Relaxed structures from a DFT study of the reaction Al-O + HF → Al-F + H-O of one molecule with one Al-O bond in amorphous HfAl2O5

They can include metastable forms, forms that only their symmetry keeps from distorting, and reference structures, such as a clean host or a free molecule. Many lattices were held, and may come from another functional. Learned potentials proposed many of the starting structures, and made any amorphous part.

A cell of the film after the reaction (28 Al, 1 F, 1 H, 14 Hf and 70 O atoms), relaxed in r2SCAN+rVV10:
114
Lattice="10.7023 0.4296 -0.0878 0.433 10.5513 0.0569 -0.091 0.0595 11.0292" pbc="T T T"
O 6.879 6.789 -0.011
O 2.048 4.61 0.337
Al 9.431 4.712 0.296
Al 3.618 5.739 0.464
O 0.225 1.135 0.567
O 5.464 1.855 0.56
O 10.001 6.335 0.669
O 4.343 7.476 0.811
O 7.822 4.324 0.916
Al 3.919 1.109 1.135
O 9.797 9.614 1.148
O 2.596 2.248 1.32
Al 6.022 7.643 1.255
O 6.811 9.294 1.282
O 10.769 4.019 1.517
O 1.221 7.14 1.65
O 2.874 9.808 1.7
F 5.638 3.779 1.979
Al 8.387 9.195 2.106
Al 10.56 2.301 2.174
O 3.635 5.171 2.217
Hf 0.992 9.104 2.217
Al 7.341 3.348 2.339
Hf 2.045 3.923 2.393
O 8.458 7.475 2.432
O 8.809 2.303 2.532
H 6.434 1.078 2.678
Hf 10.435 6.705 2.69
O 4.263 0.668 2.806
O 5.978 6.702 2.789
O 0.093 0.266 3.289
O 6.581 1.786 3.339
Al 5.07 4.901 3.283
Al 7.646 6.22 3.359
Al 3.603 9.796 3.368
O 1.125 2.482 3.571
O 8.469 10.111 3.574
O 7.033 4.54 3.677
O 1.246 5.266 3.791
O 10.535 8.42 3.786
O 2.289 8.557 3.763
O 9.28 5.549 3.887
Al 8.336 1.325 4.026
Al 4.887 1.66 4.128
O 4.465 3.364 4.24
O 4.829 8.896 4.23
Al 1.105 1.048 4.557
Al 5.541 7.38 4.681
O 2.631 0.216 4.792
O 4.625 5.882 4.782
O 7.243 6.796 4.983
Al 9.535 9.45 4.968
O 8.542 2.746 5.129
Al 1.754 8.117 5.34
O 8.936 0.511 5.492
O 5.196 0.635 5.503
Al 1.215 4.962 5.516
Hf 8.488 4.625 5.553
Al 4.538 9.702 5.913
O 2.479 3.838 6.03
O 0.451 1.371 6.197
Hf 4.518 4.39 6.198
O 10.652 4.494 6.236
O 0.43 8.991 6.154
O 1.359 6.598 6.259
O 8.717 8.608 6.339
O 5.741 8.228 6.386
O 6.666 4.607 6.528
Al 7.494 7.332 6.629
O 2.989 8.706 6.568
Al 9.002 1.696 6.792
Al 1.525 2.672 6.973
O 9.025 6.248 7.034
Al 5.612 1.066 7.215
O 5.115 2.781 7.173
O 2.572 1.286 7.426
O 7.301 1.497 7.384
O 8.737 3.424 7.536
Hf 10.305 7.925 7.46
O 3.872 5.581 7.628
Hf 1.574 10.285 7.58
O 4.966 10.191 7.698
Al 6.888 3.265 7.752
Hf 2.745 7.029 8.175
O 6.834 7.125 8.235
Al 5.67 8.551 8.242
O 10.037 0.787 8.282
Hf 9.991 4.77 8.359
O 1.16 8.41 8.512
O 1.068 3.225 8.561
O 0.542 5.988 8.777
Al 3.523 0.895 8.929
O 5.318 1.328 9.114
O 4.153 8.153 9.053
O 6.508 3.678 9.418
O 9.46 8.24 9.412
O 2.51 10.439 9.413
O 6.845 9.156 9.497
O 8.459 5.603 9.72
Al 7.819 7.447 9.67
O 3.266 2.454 9.866
O 10.089 3.767 10.127
Al 4.977 3.024 10.162
O 2.482 6.853 10.279
Hf 10.259 10.912 10.399
Al 6.721 5.086 10.525
O 8.019 0.944 10.602
Hf 1.374 2.889 10.614
Hf 0.454 7.061 10.638
O 4.847 4.823 10.742
Hf 6.643 10.762 10.655
Hf 3.134 8.938 10.802
O 4.505 10.44 10.942
O 1.042 9.027 11.017

A cell of the film after the reaction (28 Al, 1 F, 1 H, 14 Hf and 70 O atoms), relaxed in r2SCAN+rVV10:
114
Lattice="10.7023 0.4296 -0.0878 0.433 10.5513 0.0569 -0.091 0.0595 11.0292" pbc="T T T"
O 7.044 6.778 0.2
O 2.138 4.58 0.322
Al 9.508 4.62 0.326
Al 3.672 5.792 0.422
O 5.462 1.985 0.541
O 0.223 1.04 0.572
O 4.452 7.553 0.676
O 7.884 4.092 0.773
O 10.027 6.235 0.818
Al 3.991 1.128 1.133
O 9.78 9.722 1.212
O 2.586 2.138 1.3
Al 6.069 7.781 1.279
O 6.873 9.407 1.255
O 0.208 3.454 1.494
O 1.154 7.124 1.701
O 2.924 9.678 1.69
O 3.629 5.361 2.147
Al 10.623 2.253 2.172
Hf 1.012 9.1 2.197
Al 8.384 9.316 2.214
Al 7.431 3.274 2.263
Hf 2.169 3.864 2.436
O 8.911 2.312 2.596
O 8.511 7.585 2.569
O 4.357 0.476 2.72
Hf 10.426 6.723 2.832
O 6.585 4.73 2.895
O 5.977 7.238 2.974
O 0.213 0.24 3.245
O 6.56 2.024 3.197
Al 4.862 4.835 3.236
Al 7.53 6.267 3.269
Al 3.614 9.751 3.379
O 4.054 3.253 3.495
O 1.081 2.516 3.602
O 9.101 5.314 3.573
O 10.599 8.624 3.72
O 8.382 10.22 3.711
Al 4.954 1.757 3.802
O 1.304 5.223 3.786
O 2.414 8.487 3.831
Al 8.109 1.511 4.043
H 5.793 9.575 4.336
Al 1.069 1.069 4.547
O 4.974 9.082 4.552
O 2.638 0.32 4.654
O 4.702 5.692 4.752
Al 5.55 7.277 4.78
O 8.089 3.066 4.989
O 7.346 6.586 5.025
Al 9.561 9.665 5.022
Al 1.407 7.837 5.119
O 9.072 0.838 5.436
O 5.077 1.053 5.394
Hf 8.8 4.733 5.511
Al 1.347 5.158 5.595
O 10.834 6.991 5.558
Al 4.234 10.436 6.022
O 2.645 3.907 6.096
O 0.528 9.084 6.096
O 10.788 4.491 6.219
O 2.43 6.614 6.2
O 0.681 1.366 6.255
O 8.725 8.8 6.358
Hf 4.52 4.708 6.557
O 5.512 7.405 6.568
F 3.067 9.176 6.616
O 6.764 4.836 6.725
Al 7.157 6.582 6.865
Al 8.992 1.615 7.016
Al 1.76 2.641 6.96
O 5.216 2.958 7.114
Al 5.63 1.164 7.163
O 8.95 6.185 7.191
O 2.918 1.115 7.331
Hf 10.167 7.927 7.325
O 5.468 9.999 7.261
O 7.299 1.544 7.419
O 8.839 3.392 7.48
Hf 1.514 10.282 7.64
Al 6.967 3.339 7.724
Hf 2.739 6.939 8.229
Al 5.696 8.473 8.169
O 9.973 0.721 8.286
O 3.924 5.384 8.268
Hf 10.097 4.739 8.366
O 1.194 8.378 8.365
O 1.134 3.055 8.529
O 6.797 7.035 8.509
O 0.641 5.955 8.733
O 4.058 8.334 8.93
O 5.259 1.242 8.992
Al 3.487 0.986 9.119
O 6.512 3.731 9.383
O 9.51 8.234 9.532
O 6.816 9.141 9.546
O 2.376 10.623 9.479
O 3.32 2.602 9.842
O 8.575 5.596 9.79
Al 7.868 7.505 9.814
O 10.145 3.718 10.087
Al 4.995 3.176 10.192
O 2.489 6.892 10.343
O 8.008 0.988 10.496
Al 6.843 5.105 10.547
Hf 10.229 10.838 10.454
Hf 6.654 10.802 10.604
Hf 1.394 2.852 10.654
Hf 0.436 6.948 10.695
Hf 3.115 8.956 10.774
O 4.994 4.859 10.921
O 4.452 10.556 10.851
O 1.025 8.941 10.99

A cell of the film after the gas was taken out (28 Al, 14 Hf and 70 O atoms), relaxed in r2SCAN+rVV10:
112
Lattice="10.7023 0.4296 -0.0878 0.433 10.5513 0.0569 -0.091 0.0595 11.0292" pbc="T T T"
O 7.055 6.746 0.209
O 2.096 4.63 0.321
Al 9.521 4.556 0.358
Al 3.661 5.809 0.438
O 5.435 1.942 0.522
O 4.464 7.562 0.625
O 0.24 1.02 0.654
O 7.896 4.035 0.77
O 9.98 6.185 0.848
Al 3.963 1.101 1.141
O 9.788 9.713 1.225
O 2.611 2.18 1.282
Al 6.075 7.762 1.267
O 6.881 9.392 1.265
O 0.239 3.431 1.556
O 1.135 7.083 1.692
O 2.923 9.66 1.659
O 3.609 5.36 2.158
Hf 1.029 9.068 2.2
Al 8.388 9.332 2.248
Al 10.705 2.217 2.262
Al 7.507 3.265 2.295
Hf 2.191 3.836 2.506
O 8.515 7.597 2.606
O 4.298 0.489 2.736
O 9.004 2.367 2.694
Hf 10.414 6.703 2.832
O 6.636 4.688 2.912
O 5.965 7.096 2.903
O 6.621 1.944 3.071
Al 4.909 4.868 3.2
O 0.253 0.172 3.295
Al 7.538 6.254 3.274
Al 3.681 9.612 3.342
O 4.117 3.264 3.472
O 1.249 2.368 3.641
O 9.104 5.318 3.62
Al 5.029 1.769 3.727
O 2.434 8.376 3.711
O 8.539 10.271 3.713
O 1.26 5.207 3.838
O 10.653 8.57 3.755
Al 8.124 1.526 4.068
O 4.975 8.919 4.42
Al 1.172 0.889 4.648
O 4.728 5.674 4.736
Al 5.545 7.282 4.734
O 3.181 10.641 4.851
O 7.914 3.074 4.99
O 7.334 6.586 5.039
Al 9.798 9.806 4.968
Al 1.5 7.872 5.112
O 5.227 1.103 5.332
O 9.159 0.961 5.458
Hf 8.699 4.706 5.529
Al 1.301 5.183 5.64
Al 4.73 10.183 5.596
O 0.257 6.699 5.833
O 0.929 9.433 5.829
O 2.6 3.968 6.147
O 10.66 4.596 6.213
O 2.572 6.661 6.184
O 0.789 1.472 6.278
O 8.994 9.025 6.355
Hf 4.484 4.775 6.554
O 5.481 7.375 6.558
O 6.708 4.819 6.746
Al 7.081 6.545 6.881
Al 8.902 1.596 7.069
Al 1.908 2.626 7.055
O 5.119 2.981 7.135
Al 5.5 1.186 7.171
O 8.879 6.22 7.206
O 5.449 9.945 7.163
O 7.204 1.531 7.421
Hf 10.091 7.9 7.428
O 2.894 1.143 7.494
O 8.773 3.382 7.494
Hf 1.51 10.404 7.641
Al 6.884 3.318 7.734
Hf 2.652 6.884 8.24
O 1.184 8.421 8.153
Al 5.628 8.448 8.159
O 9.984 0.774 8.295
O 3.94 5.42 8.306
Hf 10.06 4.714 8.363
O 1.139 3.142 8.537
O 6.738 7.014 8.524
O 0.63 5.951 8.768
O 3.926 8.4 8.798
O 5.218 1.155 8.981
Al 3.453 0.973 9.205
O 6.473 3.707 9.405
O 6.739 9.111 9.545
O 9.48 8.187 9.562
O 2.299 10.643 9.567
O 8.564 5.555 9.784
Al 7.823 7.489 9.819
O 3.318 2.625 9.858
O 10.143 3.676 10.101
Al 4.967 3.197 10.247
O 2.472 6.91 10.351
O 8.013 0.945 10.461
Hf 10.266 10.858 10.501
Al 6.855 5.074 10.566
Hf 6.646 10.792 10.604
Hf 1.405 2.893 10.673
Hf 0.414 6.877 10.744
Hf 3.074 8.954 10.753
O 4.428 10.538 10.856
O 4.994 4.862 10.971
O 0.987 8.887 10.957

A cell of the film after the reaction (28 Al, 1 F, 1 H, 14 Hf and 70 O atoms), relaxed in r2SCAN+rVV10:
114
Lattice="10.4811 0.2632 -0.0373 0.2635 10.5905 -0.1359 -0.0382 -0.1349 10.8374" pbc="T T T"
Hf 4.765 6.879 0.026
Hf 4.432 10.162 0.04
O 6.625 5.868 0.063
O 3.785 1.781 0.284
O 7.978 1.799 0.381
O 8.761 7.065 0.42
O 5.867 8.606 0.397
O 8.731 10.016 0.645
O 5.526 3.444 0.769
O 2.565 3.867 0.845
O 3.318 8.469 0.809
Al 9.645 8.505 0.891
Al 1.822 5.494 1.218
O 5.839 0.276 1.343
Hf 1.928 1.96 1.346
O 10.13 2.328 1.488
Al 7.627 6.275 1.495
O 8.034 4.536 1.745
O 0.334 4.881 1.793
Al 9.693 3.943 2.021
O 4.486 6.337 1.958
O 3.234 0.493 2.065
Al 6.319 9.172 2.057
Hf 5.103 1.91 2.2
Hf 8.465 0.826 2.275
O 7.162 7.612 2.514
Al 3.377 7.847 2.472
O 2.125 6.551 2.66
O 9.799 8.389 2.704
O 7.024 2.284 2.959
O 4.788 8.91 3.006
O 7.568 10.041 3.11
O 10.207 0.29 3.187
O 4.047 3.461 3.288
H 0.973 4.481 3.253
Al 4.706 5.168 3.256
O 1.616 2.03 3.384
O 2.318 9.025 3.377
Al 3.734 10.283 3.501
Al 7.566 3.871 3.59
O 9.35 3.606 3.7
O 6.377 5.177 3.727
Al 8.268 8.243 3.748
Al 0.587 8.825 3.81
O 4.969 0.794 3.996
O 1.464 4.458 4.119
Al 2.619 3.104 4.364
Al 1.976 6.136 4.441
Al 0.814 0.758 4.496
O 3.791 5.834 4.597
O 8.513 6.683 4.651
O 2.602 0.471 5.033
O 0.708 7.3 4.958
O 7.886 9.167 5.242
Hf 6.415 0.292 5.37
O 7.81 4.115 5.434
O 0.474 9.805 5.356
Al 9.534 3.522 5.502
Al 6.96 5.816 5.534
O 7.971 1.48 5.654
O 0.097 1.837 5.655
Al 9.755 6.602 5.945
O 6.028 7.296 5.984
O 3.074 3.341 6.081
Al 3.915 4.974 6.182
F 2.064 5.718 6.169
O 5.654 4.594 6.312
Al 3.563 10.365 6.334
O 10.244 4.938 6.355
O 5.25 9.779 6.381
O 2.908 8.742 6.538
Al 1.111 8.614 6.691
O 5.573 1.698 6.758
O 9.938 8.085 7.016
Hf 9.505 0.949 7.093
Hf 6.89 3.211 7.118
O 8.124 6.372 7.073
Hf 7.696 8.401 7.07
O 8.984 2.966 7.379
Hf 4.652 7.847 7.352
O 3.899 6.036 7.543
O 7.913 10.422 7.499
O 3.099 0.866 7.826
Al 2.556 2.828 7.756
O 0.805 10.042 7.795
O 0.935 2.111 8.141
Al 4.937 1.365 8.412
Hf 10.317 4.271 8.357
O 1.547 7.443 8.437
O 1.838 4.392 8.483
O 6.329 7.675 8.546
O 7.227 4.555 8.741
O 4.003 2.839 8.827
Al 1.556 0.512 8.936
Al 2.722 5.897 8.916
Al 10.31 7.868 8.893
O 9.838 6.127 9.013
O 6.594 2.103 9.068
O 8.586 8.516 9.094
O 9.198 0.932 9.193
Hf 7.799 6.471 9.313
O 3.866 7.741 9.321
O 5.612 10.516 9.272
Hf 7.758 10.612 9.626
O 2.685 9.905 9.785
O 4.162 5.08 9.921
O 9.336 3.615 10.108
Al 2.169 8.177 10.139
O 0.98 1.258 10.495
Al 3.966 3.422 10.541
Hf 7.172 3.507 10.497
Al 9.721 1.939 10.555
O 2.154 6.317 10.643
O 0.401 8.291 10.569

A cell of the film after the gas was taken out (28 Al, 14 Hf and 70 O atoms), relaxed in r2SCAN+rVV10:
112
Lattice="10.4811 0.2632 -0.0373 0.2635 10.5905 -0.1359 -0.0382 -0.1349 10.8374" pbc="T T T"
Hf 4.831 6.864 -0.002
O 6.697 5.85 0.116
Hf 4.444 10.189 0.05
O 3.794 1.809 0.267
O 8.718 7.216 0.348
O 5.874 8.619 0.357
O 8.107 1.898 0.51
O 3.362 8.427 0.711
O 8.73 10.051 0.684
O 5.524 3.47 0.802
O 2.474 3.907 0.764
Al 9.686 8.568 0.91
Al 1.654 5.52 1.051
O 5.914 0.304 1.308
Hf 1.942 1.976 1.373
O 10.414 2.749 1.465
O 10.521 5.571 1.493
Al 7.798 6.291 1.505
O 8.131 4.6 1.924
O 4.503 6.326 1.94
O 3.305 0.448 2.028
Al 6.346 9.154 2.03
Hf 5.092 1.898 2.211
Hf 8.385 0.867 2.363
Al 10.08 4.205 2.415
Al 3.403 7.837 2.385
O 2.108 6.57 2.471
O 7.209 7.612 2.503
O 9.84 8.421 2.745
O 6.946 2.305 3.036
O 4.797 8.896 2.954
O 7.534 10.028 3.143
O 10.084 0.475 3.198
O 3.942 3.409 3.205
Al 4.641 5.105 3.203
O 2.328 8.978 3.295
O 1.684 1.826 3.419
Al 3.731 10.262 3.496
Al 7.572 3.899 3.575
O 9.307 3.446 3.788
O 1.222 4.285 3.778
O 6.26 5.111 3.83
Al 8.27 8.282 3.766
Al 0.715 8.546 3.874
O 4.957 0.771 4.019
Al 1.801 5.884 4.049
Al 2.47 3.121 4.283
Al 0.789 0.642 4.534
O 3.528 5.605 4.547
O 8.525 6.687 4.626
O 0.806 7.005 4.959
O 2.605 0.339 5.065
O 7.862 9.185 5.276
O 0.539 9.616 5.278
Hf 6.4 0.317 5.402
O 7.816 4.15 5.481
Al 6.969 5.812 5.526
Al 9.526 3.447 5.559
O 7.938 1.531 5.735
O 0.11 1.734 5.741
O 5.972 7.249 5.914
O 2.946 3.356 6.031
Al 9.734 6.568 5.958
Al 3.977 4.832 6.107
O 10.322 4.919 6.327
O 5.655 4.601 6.417
O 5.286 9.743 6.436
Al 3.6 10.361 6.375
O 2.919 8.759 6.579
O 5.565 1.71 6.806
Al 1.131 8.635 6.79
O 8.113 6.396 7.048
O 9.918 8.101 6.962
Hf 7.662 8.435 7.101
Hf 9.448 0.981 7.216
Hf 6.913 3.214 7.169
O 3.517 6.06 7.21
Hf 4.609 7.773 7.267
O 9.007 3.006 7.405
O 7.919 10.455 7.558
O 3.094 0.899 7.828
Al 2.544 2.814 7.761
O 0.788 10.11 7.776
O 0.949 2.136 8.285
Hf 10.347 4.303 8.377
O 1.859 4.418 8.423
O 1.48 7.549 8.367
Al 4.944 1.387 8.463
O 6.276 7.592 8.516
O 4.004 2.866 8.816
O 7.223 4.562 8.776
Al 2.776 5.897 8.861
Al 10.272 7.904 8.896
Al 1.564 0.504 8.98
O 9.834 6.162 8.983
O 8.556 8.542 9.063
O 6.616 2.116 9.16
O 3.827 7.544 9.208
O 9.198 1.009 9.283
Hf 7.803 6.48 9.318
O 5.63 10.532 9.29
O 2.783 9.846 9.68
Hf 7.505 0.09 9.854
O 4.205 5.086 9.854
O 9.334 3.654 10.045
Al 2.178 8.152 10.068
Al 3.963 3.446 10.54
O 2.099 6.312 10.509
O 0.97 1.065 10.607
Hf 7.229 3.554 10.579
O 0.417 8.333 10.552
Al 9.8 2.057 10.662
